Relaxed structures from a DFT study of interstitial H near the interface of h-BN on monolayer MoS2

They can include metastable forms and reference structures, such as a clean host or a free molecule. Learned potentials proposed many of the starting structures, and made any amorphous part.

A periodic cell (B126HMo26N126S52, charge -1), relaxed in r2SCAN+rVV10:
331
Lattice="11.4384 0 0 0 19.8119 0 0 0 16.3476" pbc="T T T"
S 8.066 0.065 1.541
S 4.988 0.833 1.52
S 1.939 1.616 1.457
S 10.229 2.394 1.454
S 7.173 3.124 1.502
S 4.107 3.893 1.494
S 1.016 4.658 1.487
S 9.364 5.423 1.491
S 6.289 6.176 1.501
S 3.21 6.939 1.5
S 0.125 7.703 1.502
S 8.486 8.464 1.507
S 5.405 9.226 1.51
S 2.322 9.988 1.511
S 10.682 10.75 1.515
S 7.605 11.513 1.519
S 4.523 12.276 1.522
S 1.442 13.033 1.522
S 9.803 13.796 1.528
S 6.724 14.559 1.528
S 3.644 15.326 1.534
S 5.844 17.609 1.539
S 2.756 18.361 1.546
S 11.124 19.097 1.541
S 0.565 16.092 1.552
S 8.932 16.853 1.553
Mo 0.146 1.134 2.933
Mo 2.342 3.385 3.036
Mo 10.688 4.149 3.033
Mo 1.449 6.43 3.05
Mo 3.211 0.351 3.064
Mo 8.507 1.87 3.057
Mo 5.417 2.626 3.061
Mo 7.611 4.907 3.053
Mo 4.531 5.666 3.056
Mo 9.805 7.189 3.057
Mo 6.726 7.951 3.062
Mo 3.644 8.713 3.062
Mo 0.564 9.474 3.065
Mo 8.924 10.236 3.07
Mo 5.844 10.999 3.072
Mo 2.761 11.758 3.074
Mo 11.122 12.518 3.079
Mo 8.043 13.282 3.082
Mo 4.964 14.047 3.083
Mo 1.887 14.797 3.084
Mo 10.242 15.558 3.097
Mo 7.159 16.328 3.088
Mo 4.084 17.097 3.095
Mo 0.983 17.857 3.141
Mo 9.394 18.608 3.14
Mo 6.299 19.385 3.089
S 8.051 0.109 4.645
S 4.967 0.857 4.624
S 1.85 1.6 4.582
S 10.293 2.34 4.579
S 7.182 3.132 4.611
S 4.086 3.888 4.611
S 1.011 4.644 4.59
S 9.375 5.402 4.606
S 6.29 6.168 4.613
S 3.204 6.929 4.611
S 0.127 7.689 4.612
S 8.487 8.45 4.618
S 5.404 9.215 4.621
S 2.322 9.976 4.622
S 10.683 10.736 4.627
S 7.604 11.5 4.63
S 4.522 12.265 4.631
S 1.444 13.017 4.637
S 9.802 13.776 4.644
S 6.721 14.547 4.642
S 3.645 15.313 4.643
S 5.848 17.609 4.646
S 2.783 18.389 4.647
S 0.568 16.046 4.656
S 8.911 16.815 4.657
S 11.087 18.951 4.873
H 10.814 17.853 5.718
B 6.492 1.687 7.94
B 4.04 2.159 7.933
N 5.402 2.631 7.915
N 2.95 3.102 7.937
B 8.126 3.574 7.939
B 5.675 4.046 7.924
N 9.488 4.045 7.942
B 3.224 4.518 7.931
N 7.037 4.519 7.933
B 0.773 4.989 7.928
N 4.586 4.991 7.941
N 2.135 5.462 7.936
B 9.759 5.461 7.929
N 11.121 5.933 7.922
B 11.394 7.348 7.931
N 10.304 8.292 7.943
B 10.576 9.707 7.945
N 0.5 10.178 7.947
B 0.773 11.594 7.948
N 11.121 12.538 7.939
B 2.405 0.274 8.02
N 6.22 0.272 7.962
N 3.767 0.744 7.967
N 1.316 1.216 8.034
B 8.944 1.216 8.017
N 10.304 1.687 8.034
N 7.854 2.158 7.961
B 1.589 2.63 7.969
B 10.577 3.101 7.97
N 0.499 3.574 7.955
B 7.308 5.934 7.958
B 4.858 6.405 7.982
N 8.67 6.406 7.95
B 2.408 6.876 7.961
N 6.22 6.878 8.002
N 3.769 7.349 8.005
N 1.318 7.82 7.954
B 8.942 7.821 7.964
B 6.491 8.292 8.026
B 4.041 8.763 8.029
N 7.853 8.764 8.01
B 1.591 9.235 7.97
N 2.952 9.706 8.015
B 8.124 10.179 7.998
B 5.674 10.649 8.04
N 9.486 10.651 7.96
B 3.224 11.121 8.006
N 7.035 11.122 8.024
N 4.585 11.593 8.029
N 2.135 12.065 7.972
B 9.759 12.066 7.952
B 7.307 12.537 7.991
B 4.857 13.008 7.995
N 8.669 13.009 7.968
B 2.406 13.481 7.971
N 6.218 13.48 7.989
N 3.768 13.952 7.978
B 11.394 13.954 7.97
N 1.317 14.425 7.98
B 8.942 14.425 7.984
B 6.491 14.896 7.976
N 10.305 14.897 8.003
B 4.04 15.368 7.974
N 7.853 15.368 7.994
B 1.589 15.841 8.02
N 5.402 15.839 7.968
N 2.95 16.312 8.002
B 8.126 16.783 8.027
B 5.675 17.255 7.975
B 3.222 17.727 8.01
N 7.037 17.726 8.005
N 4.584 18.198 7.98
B 7.31 19.141 8.006
B 4.857 19.613 7.964
B 11.394 0.745 8.069
N 5.402 9.235 8.057
B 10.577 16.311 8.064
N 0.5 16.783 8.085
N 9.487 17.255 8.093
B 0.773 18.199 8.104
N 2.133 18.67 8.061
B 9.759 18.671 8.107
N 11.121 19.142 8.132
N 8.671 19.612 8.06
N 6.495 1.693 11.248
N 4.044 2.165 11.243
B 7.856 2.164 11.246
N 1.593 2.637 11.242
B 5.405 2.636 11.241
B 2.954 3.108 11.238
N 10.58 3.108 11.24
B 0.503 3.58 11.237
N 8.129 3.58 11.236
N 5.678 4.051 11.233
B 9.491 4.051 11.235
N 3.227 4.523 11.231
B 7.04 4.523 11.232
N 0.775 4.995 11.23
B 4.588 4.995 11.231
B 2.137 5.466 11.23
N 9.763 5.467 11.229
N 7.312 5.938 11.23
B 11.125 5.938 11.23
N 4.861 6.41 11.23
B 8.674 6.41 11.23
N 2.409 6.882 11.23
B 6.223 6.882 11.231
B 3.771 7.353 11.232
N 11.397 7.353 11.231
B 1.32 7.825 11.233
N 8.946 7.825 11.233
N 6.495 8.297 11.235
B 10.308 8.297 11.235
N 4.044 8.769 11.237
B 7.857 8.768 11.237
N 1.592 9.24 11.239
B 5.405 9.24 11.239
B 2.954 9.712 11.242
N 10.58 9.712 11.242
B 0.503 10.184 11.245
N 8.129 10.184 11.244
N 5.678 10.656 11.246
B 9.491 10.655 11.248
B 7.04 11.127 11.25
N 2.41 0.278 11.261
B 6.222 0.278 11.259
B 3.771 0.749 11.255
N 11.397 0.75 11.261
B 1.32 1.221 11.255
N 8.946 1.221 11.256
B 10.307 1.693 11.253
N 3.227 11.127 11.25
N 0.775 11.599 11.255
B 4.588 11.599 11.252
B 2.137 12.071 11.257
N 9.763 12.071 11.258
N 7.312 12.543 11.259
B 11.125 12.542 11.262
N 4.861 13.014 11.261
B 8.674 13.014 11.264
N 2.41 13.486 11.267
B 6.223 13.486 11.264
B 3.772 13.958 11.267
N 11.397 13.957 11.273
B 1.32 14.429 11.274
N 8.946 14.429 11.274
N 6.495 14.901 11.272
B 10.308 14.901 11.278
N 4.044 15.373 11.273
B 7.856 15.373 11.276
N 1.593 15.844 11.28
B 5.405 15.845 11.274
B 2.954 16.316 11.277
N 10.58 16.316 11.284
B 0.503 16.788 11.283
N 8.128 16.788 11.28
N 5.678 17.259 11.274
B 9.49 17.26 11.282
N 3.227 17.731 11.274
B 7.039 17.731 11.275
N 0.776 18.203 11.279
B 4.588 18.203 11.27
B 2.137 18.675 11.272
N 9.762 18.674 11.277
N 7.311 19.146 11.268
B 11.124 19.146 11.274
N 4.861 19.618 11.261
B 8.673 19.618 11.268
B 6.497 8.303 14.442
B 4.047 8.774 14.444
N 5.408 9.246 14.42
N 11.128 19.151 14.441
B 2.412 0.283 14.498
N 3.773 0.755 14.534
B 11.4 0.754 14.452
N 1.322 1.226 14.465
B 8.95 1.225 14.489
N 10.31 1.697 14.458
B 4.046 2.17 14.546
N 7.86 2.169 14.524
B 1.595 2.64 14.502
N 2.957 3.113 14.528
B 10.582 3.112 14.497
N 0.505 3.584 14.504
B 8.132 3.584 14.527
B 5.681 4.057 14.54
N 9.493 4.056 14.514
B 3.23 4.528 14.525
N 7.043 4.529 14.528
B 0.778 4.999 14.525
N 4.592 5.002 14.516
N 2.141 5.472 14.516
B 9.765 5.471 14.524
B 7.314 5.944 14.499
N 11.127 5.944 14.53
B 4.864 6.416 14.476
N 8.676 6.416 14.504
B 2.414 6.887 14.497
N 6.226 6.888 14.458
N 3.775 7.359 14.456
B 11.4 7.358 14.528
N 1.324 7.83 14.509
B 8.948 7.831 14.499
N 10.31 8.302 14.524
N 7.858 8.775 14.461
B 1.597 9.245 14.509
N 2.958 9.716 14.468
B 10.582 9.717 14.538
N 0.506 10.188 14.543
B 8.13 10.189 14.489
B 5.68 10.66 14.453
N 9.492 10.66 14.534
B 3.23 11.131 14.495
N 7.041 11.132 14.475
N 4.591 11.603 14.475
N 2.141 12.075 14.542
B 7.314 12.547 14.526
B 4.863 13.018 14.525
N 6.225 13.49 14.537
B 1.595 15.852 14.544
B 10.584 16.323 14.521
N 0.506 16.794 14.501
B 8.133 16.794 14.54
N 9.495 17.265 14.497
B 3.229 17.738 14.538
N 7.044 17.736 14.547
B 0.778 18.209 14.476
N 2.14 18.681 14.49
B 9.767 18.68 14.473
B 7.317 19.152 14.531
N 8.678 19.623 14.483
N 6.226 0.283 14.55
B 6.499 1.698 14.551
N 5.408 2.642 14.561
B 0.779 11.603 14.561
B 9.765 12.075 14.563
N 11.127 12.547 14.583
N 8.675 13.019 14.559
B 2.413 13.491 14.56
N 3.774 13.962 14.554
B 11.4 13.964 14.576
N 1.323 14.435 14.568
B 8.949 14.435 14.565
B 6.498 14.906 14.566
N 10.311 14.907 14.559
B 4.046 15.379 14.568
N 7.86 15.378 14.561
N 5.408 15.85 14.574
N 2.957 16.322 14.55
B 5.681 17.266 14.568
N 4.591 18.209 14.556
B 4.864 19.624 14.553

A periodic cell (B126HMo26N126S52, charge -1), relaxed in r2SCAN+rVV10:
331
Lattice="11.4384 0 0 0 19.8119 0 0 0 16.3476" pbc="T T T"
S 1.063 0.577 1.517
S 9.418 1.331 1.527
S 6.347 2.084 1.53
S 3.262 2.855 1.522
S 0.176 3.619 1.524
S 8.537 4.378 1.526
S 5.462 5.137 1.524
S 2.377 5.903 1.522
S 10.732 6.669 1.523
S 7.659 7.426 1.522
S 4.58 8.185 1.516
S 1.495 8.952 1.518
S 9.855 9.723 1.524
S 6.783 10.472 1.511
S 3.694 11.227 1.502
S 0.615 12 1.514
S 8.985 12.782 1.533
S 5.889 13.488 1.454
S 2.817 14.289 1.493
S 11.168 15.056 1.533
S 8.134 15.824 1.532
S 4.993 16.604 1.456
S 1.935 17.348 1.504
S 10.293 18.095 1.541
S 7.239 18.849 1.539
S 4.146 19.627 1.515
Mo 6.309 15.296 2.93
Mo 4.145 13.014 3.038
Mo 3.265 16.074 3.042
Mo 10.752 0.073 3.078
Mo 7.668 0.82 3.088
Mo 4.58 1.586 3.078
Mo 1.503 2.35 3.078
Mo 9.858 3.11 3.081
Mo 6.78 3.869 3.081
Mo 3.699 4.633 3.079
Mo 0.617 5.399 3.078
Mo 8.975 6.159 3.079
Mo 5.899 6.919 3.076
Mo 2.819 7.683 3.074
Mo 11.175 8.448 3.076
Mo 8.095 9.206 3.074
Mo 5.02 9.967 3.063
Mo 1.941 10.732 3.067
Mo 10.301 11.5 3.079
Mo 7.207 12.262 3.056
Mo 1.074 13.779 3.059
Mo 9.426 14.572 3.127
Mo 0.201 16.836 3.08
Mo 8.562 17.568 3.133
Mo 5.457 18.339 3.061
Mo 2.386 19.117 3.068
S 1.075 0.573 4.633
S 9.427 1.333 4.64
S 6.34 2.089 4.636
S 3.261 2.854 4.635
S 0.179 3.619 4.633
S 8.537 4.38 4.635
S 5.46 5.141 4.633
S 2.378 5.908 4.632
S 10.734 6.672 4.633
S 7.656 7.431 4.633
S 4.58 8.197 4.626
S 1.501 8.96 4.627
S 9.855 9.72 4.63
S 6.773 10.489 4.618
S 3.708 11.251 4.613
S 0.631 12.008 4.625
S 8.966 12.753 4.635
S 5.912 13.575 4.579
S 2.843 14.292 4.599
S 11.226 15.05 4.637
S 5.06 16.538 4.582
S 1.971 17.336 4.625
S 10.339 18.113 4.646
S 7.205 18.859 4.642
S 4.147 19.609 4.623
S 8.288 15.864 4.867
H 9.376 16.175 5.709
N 8.936 6.732 7.944
B 9.208 8.148 7.934
B 6.756 8.62 7.938
N 8.118 9.092 7.924
N 5.667 9.563 7.945
B 10.842 10.035 7.949
B 8.391 10.508 7.949
B 3.489 11.45 7.94
N 2.399 12.393 7.94
B 3.489 18.053 7.943
N 2.399 18.997 7.936
B 5.123 0.128 7.959
N 8.935 0.128 7.989
B 2.672 0.601 7.955
N 6.484 0.6 7.968
B 0.221 1.072 7.97
N 4.034 1.073 7.963
N 1.583 1.545 7.98
B 9.208 1.543 7.963
B 6.756 2.015 7.962
N 10.57 2.015 7.973
B 4.305 2.488 7.995
N 8.118 2.487 7.954
B 1.855 2.959 8.018
N 5.667 2.96 7.986
N 3.216 3.431 8.038
B 10.843 3.431 7.99
N 0.766 3.902 8.033
B 8.391 3.902 7.957
B 5.938 4.375 7.992
N 9.753 4.374 7.974
B 3.488 4.846 8.049
N 7.301 4.846 7.965
B 1.038 5.317 8.041
N 4.849 5.318 8.03
B 10.026 5.789 7.974
B 7.573 6.261 7.951
N 11.387 6.26 8.012
B 5.121 6.732 8.001
B 2.671 7.204 8.031
N 6.483 7.204 7.959
B 0.221 7.675 7.989
N 4.032 7.676 8.012
N 1.582 8.147 8.007
N 10.57 8.619 7.951
B 4.305 9.091 7.967
B 1.854 9.562 7.966
N 3.216 10.034 7.956
N 0.765 10.506 7.952
B 5.94 10.979 7.952
N 9.753 10.979 7.962
N 7.302 11.451 7.974
B 1.037 11.922 7.952
N 4.851 11.922 7.955
B 10.024 12.395 8.002
B 7.574 12.866 8.024
N 11.386 12.866 7.992
B 5.124 13.337 7.98
B 2.672 13.809 7.95
N 6.485 13.809 8.039
B 0.22 14.281 8.01
N 4.034 14.28 7.968
N 1.581 14.752 7.971
B 4.307 15.695 7.977
B 1.854 16.167 7.964
N 5.668 16.166 8.03
N 3.217 16.638 7.951
B 10.842 16.639 8.05
N 0.764 17.11 7.987
B 5.94 17.58 8.012
N 7.301 18.052 8.047
B 1.037 18.525 7.96
N 4.851 18.524 7.963
B 10.024 18.996 8.008
B 7.573 19.467 7.996
N 11.386 19.468 7.973
N 2.399 5.789 8.066
N 8.936 13.337 8.06
B 9.208 14.751 8.098
B 6.756 15.223 8.066
N 10.569 15.224 8.077
N 8.118 15.695 8.124
B 8.39 17.11 8.092
N 9.752 17.582 8.073
B 2.394 5.787 11.249
N 7.568 6.258 11.25
B 11.381 6.258 11.249
N 5.118 6.73 11.248
B 8.93 6.73 11.25
N 2.666 7.202 11.247
B 6.479 7.202 11.248
N 0.215 7.674 11.248
B 4.028 7.674 11.246
B 1.577 8.145 11.246
N 9.202 8.145 11.248
N 6.751 8.617 11.247
B 10.564 8.617 11.248
N 4.3 9.089 11.244
B 8.113 9.089 11.248
N 1.849 9.561 11.245
B 5.662 9.561 11.245
B 3.211 10.032 11.245
N 10.837 10.032 11.249
B 0.76 10.504 11.248
N 8.386 10.504 11.249
N 5.934 10.975 11.246
N 3.483 11.447 11.244
B 7.296 11.447 11.25
N 1.032 11.919 11.25
B 4.845 11.919 11.246
B 2.394 12.391 11.248
N 5.117 13.334 11.249
N 5.117 0.126 11.257
B 8.93 0.126 11.266
N 2.666 0.598 11.256
B 6.479 0.598 11.26
N 0.215 1.07 11.26
B 4.028 1.069 11.255
B 1.577 1.541 11.257
N 9.202 1.541 11.261
N 6.752 2.013 11.258
B 10.564 2.013 11.259
N 4.301 2.484 11.254
B 8.113 2.485 11.258
N 1.849 2.956 11.253
B 5.662 2.956 11.254
B 3.211 3.428 11.252
N 10.836 3.428 11.255
B 0.76 3.9 11.253
N 8.385 3.9 11.255
N 5.934 4.371 11.252
B 9.747 4.371 11.253
N 3.483 4.843 11.25
B 7.296 4.843 11.252
N 1.032 5.315 11.25
B 4.845 5.315 11.25
N 10.019 5.787 11.251
B 9.747 10.976 11.251
N 10.02 12.39 11.256
N 7.568 12.862 11.254
B 11.381 12.862 11.256
B 8.93 13.334 11.259
N 2.666 13.806 11.25
B 6.479 13.806 11.255
N 0.215 14.277 11.26
B 4.028 14.277 11.251
B 1.577 14.749 11.257
N 9.203 14.749 11.266
N 6.751 15.221 11.26
B 10.564 15.221 11.267
N 4.3 15.693 11.254
B 8.113 15.692 11.267
N 1.849 16.164 11.258
B 5.662 16.164 11.259
B 3.211 16.636 11.256
N 10.837 16.636 11.269
B 0.76 17.108 11.264
N 8.385 17.108 11.27
N 5.934 17.579 11.261
B 9.747 17.579 11.271
N 3.483 18.051 11.256
B 7.296 18.051 11.266
N 1.032 18.523 11.262
B 4.845 18.523 11.258
B 2.394 18.994 11.258
N 10.02 18.995 11.269
N 7.569 19.466 11.265
B 11.381 19.466 11.264
N 2.388 5.785 14.432
N 8.107 15.691 14.434
N 8.924 0.124 14.547
B 0.21 1.068 14.549
N 4.022 1.07 14.541
N 1.571 1.541 14.529
N 10.559 2.012 14.544
B 4.294 2.485 14.512
B 1.844 2.956 14.488
N 5.655 2.956 14.523
N 3.205 3.428 14.466
B 10.832 3.427 14.519
N 0.755 3.899 14.472
B 5.927 4.371 14.514
N 9.742 4.37 14.533
B 3.477 4.843 14.452
N 7.289 4.843 14.541
B 1.027 5.314 14.46
N 4.838 5.314 14.472
B 10.014 5.785 14.528
B 7.562 6.257 14.55
N 11.376 6.256 14.487
B 5.11 6.729 14.496
B 2.659 7.2 14.462
N 6.472 7.201 14.539
B 0.209 7.672 14.506
N 4.021 7.672 14.479
N 1.57 8.143 14.484
N 10.559 8.615 14.545
B 4.293 9.087 14.518
B 1.843 9.559 14.521
N 5.655 9.559 14.542
N 3.204 10.03 14.525
B 10.83 10.032 14.547
N 0.754 10.502 14.54
B 8.379 10.504 14.549
B 5.929 10.976 14.533
N 9.741 10.976 14.54
B 3.478 11.446 14.54
N 7.291 11.447 14.52
B 1.026 11.919 14.543
N 4.84 11.918 14.524
N 2.388 12.39 14.546
B 10.013 12.392 14.51
B 7.563 12.863 14.48
N 11.374 12.863 14.518
B 5.113 13.334 14.503
N 8.924 13.334 14.464
B 2.661 13.806 14.54
N 6.474 13.805 14.456
B 0.208 14.278 14.512
N 4.023 14.276 14.517
N 1.57 14.749 14.533
B 9.196 14.749 14.455
B 6.746 15.22 14.453
N 10.557 15.22 14.473
B 4.295 15.691 14.517
B 1.843 16.163 14.545
N 5.657 16.163 14.476
N 3.205 16.634 14.547
B 10.829 16.635 14.504
N 0.752 17.107 14.541
B 8.379 17.105 14.474
B 5.929 17.577 14.507
N 9.74 17.578 14.493
N 7.29 18.049 14.495
N 4.84 18.521 14.543
B 10.012 18.992 14.537
B 7.562 19.463 14.537
B 5.111 0.124 14.551
B 2.66 0.597 14.552
N 6.473 0.597 14.551
B 9.197 1.539 14.56
B 6.745 2.012 14.553
N 8.107 2.484 14.561
B 8.38 3.899 14.552
N 8.924 6.728 14.556
B 9.197 8.144 14.563
B 6.744 8.616 14.556
N 8.107 9.088 14.572
B 3.478 18.049 14.56
B 1.026 18.521 14.562
N 2.388 18.994 14.573
N 11.374 19.465 14.557

A periodic cell (B126HMo26N126S52, charge +1), relaxed in r2SCAN+rVV10:
331
Lattice="11.4384 0 0 0 19.8119 0 0 0 16.3476" pbc="T T T"
S 2.41 0.252 1.518
S 10.767 1.012 1.519
S 7.688 1.77 1.521
S 4.608 2.534 1.522
S 1.529 3.296 1.522
S 9.89 4.056 1.523
S 6.809 4.818 1.523
S 3.727 5.58 1.523
S 0.65 6.342 1.523
S 9.011 7.103 1.523
S 5.929 7.865 1.523
S 2.849 8.624 1.521
S 11.208 9.386 1.52
S 8.128 10.148 1.52
S 5.049 10.908 1.52
S 1.969 11.665 1.514
S 10.321 12.431 1.513
S 7.245 13.196 1.517
S 4.173 13.956 1.512
S 1.086 14.721 1.513
S 9.438 15.487 1.511
S 6.367 16.249 1.515
S 3.293 17.016 1.51
S 0.205 17.781 1.511
S 8.564 18.537 1.516
S 5.49 19.299 1.517
Mo 9.007 0.5 3.075
Mo 5.928 1.262 3.077
Mo 2.849 2.026 3.077
Mo 11.208 2.787 3.078
Mo 8.129 3.547 3.079
Mo 5.048 4.31 3.079
Mo 1.969 5.073 3.079
Mo 10.33 5.834 3.079
Mo 7.25 6.596 3.079
Mo 4.168 7.358 3.079
Mo 1.09 8.119 3.078
Mo 9.449 8.881 3.078
Mo 6.369 9.642 3.078
Mo 3.288 10.401 3.075
Mo 0.208 11.166 3.072
Mo 8.565 11.927 3.074
Mo 5.488 12.688 3.073
Mo 2.414 13.444 3.065
Mo 10.754 14.212 3.065
Mo 7.683 14.977 3.071
Mo 4.607 15.739 3.068
Mo 1.53 16.512 3.062
Mo 9.884 17.265 3.068
Mo 6.806 18.026 3.072
Mo 3.73 18.791 3.072
Mo 0.648 19.553 3.073
S 2.409 0.248 4.63
S 10.768 1.008 4.631
S 7.689 1.767 4.633
S 4.608 2.531 4.634
S 1.529 3.294 4.634
S 9.89 4.054 4.635
S 6.809 4.817 4.635
S 3.727 5.58 4.636
S 0.65 6.343 4.635
S 9.012 7.105 4.635
S 5.929 7.867 4.635
S 2.848 8.627 4.634
S 11.209 9.391 4.632
S 8.129 10.152 4.633
S 5.048 10.912 4.631
S 1.969 11.671 4.627
S 10.323 12.435 4.626
S 7.245 13.198 4.629
S 4.169 13.959 4.624
S 1.087 14.724 4.595
S 9.44 15.487 4.624
S 6.364 16.247 4.626
S 3.29 17.012 4.623
S 0.207 17.775 4.623
S 8.566 18.533 4.628
S 5.489 19.296 4.63
H 1.148 14.845 6.709
N 1.153 14.851 7.772
N 1.156 8.247 7.936
N 6.873 18.151 7.941
B 7.147 19.571 7.948
B 4.698 0.234 7.965
N 8.509 0.227 7.953
B 2.246 0.708 7.973
N 6.059 0.701 7.958
N 3.608 1.173 7.966
B 11.232 1.179 7.968
N 1.156 1.645 7.957
B 8.781 1.647 7.979
B 6.332 2.118 7.996
N 10.143 2.117 7.974
B 3.882 2.591 7.981
N 7.693 2.587 8.011
B 1.429 3.063 7.958
N 5.243 3.059 8.014
N 2.792 3.531 7.971
B 10.415 3.534 7.987
N 0.339 4.003 7.964
B 7.965 4.003 8.041
B 5.516 4.474 8.041
N 9.326 4.475 8.027
B 3.065 4.946 7.984
B 0.611 5.418 7.964
N 4.426 5.415 8.025
N 1.974 5.888 7.959
B 9.598 5.888 8.018
N 10.96 6.361 7.976
B 4.698 6.828 8.017
N 8.509 6.831 8.04
B 2.247 7.301 7.955
N 6.058 7.3 8.041
N 3.608 7.771 7.975
B 11.232 7.773 7.958
B 8.78 8.243 8.003
B 6.33 8.711 8.007
N 10.142 8.718 7.968
B 3.882 9.182 7.973
N 7.691 9.186 7.997
B 1.429 9.657 7.953
N 5.241 9.657 7.982
N 2.791 10.13 7.966
B 10.412 10.128 7.968
N 0.339 10.607 7.964
B 7.96 10.597 7.978
B 5.515 11.067 7.978
N 9.323 11.074 7.98
B 3.071 11.533 8
N 6.873 11.545 7.97
B 0.608 12.01 8.002
N 4.424 12.017 7.996
N 1.975 12.488 8.022
B 9.583 12.481 8.006
B 7.143 12.956 7.981
N 10.955 12.961 8.026
B 4.705 13.424 8.014
N 8.505 13.432 7.998
B 2.289 13.865 8.007
N 6.056 13.904 7.991
N 3.607 14.376 8.04
B 11.171 14.357 8.008
B 8.763 14.845 8.011
B 6.325 15.319 7.984
N 10.136 15.32 8.037
B 3.882 15.797 8.024
N 7.686 15.792 7.981
B 1.437 16.327 8.016
N 5.234 16.264 7.988
N 2.788 16.742 8.046
B 10.406 16.743 8.02
N 0.337 17.213 8.045
B 7.959 17.209 7.965
B 5.511 17.684 7.968
N 9.326 17.678 7.979
B 3.065 18.17 8.019
B 0.61 18.642 8.02
N 4.423 18.627 7.979
N 1.972 19.099 8.008
B 9.597 19.1 7.97
N 10.959 19.57 7.985
N 6.876 4.944 8.069
B 7.148 6.358 8.057
N 0.611 12.02 11.242
B 1.972 12.489 11.245
B 10.959 12.961 11.245
N 2.245 13.907 11.222
B 3.609 14.379 11.245
N 11.232 14.379 11.221
B 1.155 14.85 11.237
B 10.141 15.323 11.245
N 3.879 15.794 11.242
N 1.428 16.265 11.221
B 2.791 16.739 11.244
N 10.415 16.737 11.241
B 0.337 17.211 11.243
N 3.062 18.152 11.248
N 0.61 18.624 11.248
N 4.695 0.227 11.259
B 8.508 0.229 11.261
N 2.244 0.698 11.257
B 6.057 0.7 11.262
B 3.606 1.172 11.26
N 11.231 1.17 11.258
B 1.155 1.643 11.259
N 8.78 1.642 11.259
N 6.329 2.113 11.259
B 10.142 2.115 11.26
N 3.878 2.585 11.258
B 7.691 2.586 11.26
N 1.427 3.057 11.258
B 5.24 3.058 11.26
B 2.788 3.529 11.259
N 10.414 3.528 11.258
B 0.337 4 11.259
N 7.963 4 11.258
N 5.512 4.472 11.258
B 9.325 4.472 11.259
N 3.06 4.944 11.258
B 6.873 4.944 11.259
N 0.61 5.415 11.258
B 4.422 5.415 11.26
B 1.971 5.886 11.26
N 9.597 5.887 11.259
N 7.146 6.359 11.259
B 10.959 6.358 11.26
N 4.695 6.831 11.26
B 8.508 6.83 11.261
N 2.244 7.302 11.26
B 6.057 7.301 11.262
B 3.606 7.773 11.262
N 11.231 7.774 11.26
B 1.154 8.244 11.261
N 8.78 8.246 11.261
N 6.329 8.718 11.262
B 10.142 8.716 11.262
N 3.878 9.189 11.261
B 7.691 9.188 11.264
N 1.427 9.661 11.258
B 5.24 9.66 11.264
B 2.789 10.131 11.26
N 10.415 10.133 11.258
B 0.338 10.602 11.257
N 7.964 10.605 11.262
N 5.513 11.077 11.261
B 9.325 11.075 11.261
N 3.062 11.548 11.251
B 6.875 11.547 11.265
B 4.424 12.018 11.259
N 9.598 12.492 11.251
N 7.147 12.963 11.261
N 4.696 13.435 11.251
B 8.508 13.435 11.259
B 6.058 13.907 11.262
N 8.781 14.85 11.251
N 6.33 15.322 11.259
B 7.691 15.795 11.261
B 5.242 16.267 11.258
N 7.964 17.209 11.258
N 5.513 17.68 11.258
B 9.324 17.683 11.257
B 6.874 18.154 11.262
B 4.424 18.626 11.259
B 1.972 19.097 11.255
N 9.598 19.096 11.256
N 7.146 19.567 11.26
B 10.959 19.569 11.258
N 6.873 4.944 14.444
N 1.153 14.85 14.425
B 1.425 16.265 14.444
B 2.242 0.699 14.546
B 11.23 1.171 14.55
B 8.779 1.644 14.536
B 6.328 2.116 14.519
N 10.14 2.115 14.54
B 3.878 2.587 14.533
N 7.69 2.587 14.502
N 5.239 3.058 14.499
N 2.788 3.529 14.542
B 10.412 3.531 14.526
N 0.336 4.001 14.549
B 7.962 4.002 14.472
B 5.512 4.473 14.472
N 9.323 4.474 14.485
B 3.061 4.944 14.53
N 4.422 5.416 14.489
B 9.595 5.888 14.497
B 7.145 6.359 14.458
N 10.956 6.36 14.539
B 4.694 6.83 14.499
N 8.506 6.831 14.475
N 6.055 7.302 14.475
N 3.605 7.774 14.543
B 8.778 8.245 14.515
B 6.327 8.716 14.513
N 7.689 9.189 14.523
N 5.238 9.661 14.541
B 7.961 10.604 14.548
B 5.51 11.076 14.55
N 9.324 11.077 14.549
B 3.059 11.549 14.531
B 0.609 12.021 14.511
N 4.421 12.021 14.535
N 1.97 12.493 14.491
B 9.597 12.492 14.526
N 10.958 12.964 14.487
B 4.693 13.436 14.519
N 8.507 13.435 14.534
B 2.242 13.907 14.459
N 6.055 13.907 14.541
N 3.603 14.379 14.472
B 11.23 14.378 14.459
B 8.78 14.85 14.521
B 6.327 15.322 14.543
N 10.141 15.321 14.475
B 3.875 15.794 14.486
N 7.69 15.793 14.548
N 5.237 16.265 14.53
N 2.786 16.737 14.461
B 10.413 16.737 14.488
N 0.336 17.208 14.46
N 9.324 17.679 14.536
B 3.059 18.152 14.507
B 0.608 18.623 14.505
N 4.42 18.624 14.546
N 1.969 19.095 14.516
B 9.596 19.096 14.548
N 10.958 19.567 14.537
B 4.694 0.228 14.555
N 8.507 0.228 14.564
N 6.056 0.7 14.558
N 3.605 1.171 14.551
N 1.153 1.642 14.558
B 1.426 3.058 14.555
B 0.608 5.416 14.55
N 1.971 5.887 14.556
B 2.243 7.302 14.563
B 11.229 7.774 14.56
N 1.153 8.246 14.583
N 10.139 8.718 14.551
B 3.877 9.189 14.552
B 1.426 9.662 14.57
N 2.788 10.134 14.563
B 10.413 10.133 14.555
N 0.336 10.606 14.555
N 6.872 11.548 14.558
B 7.145 12.963 14.551
B 7.962 17.209 14.557
B 5.51 17.681 14.554
N 6.872 18.152 14.579
B 7.145 19.568 14.571
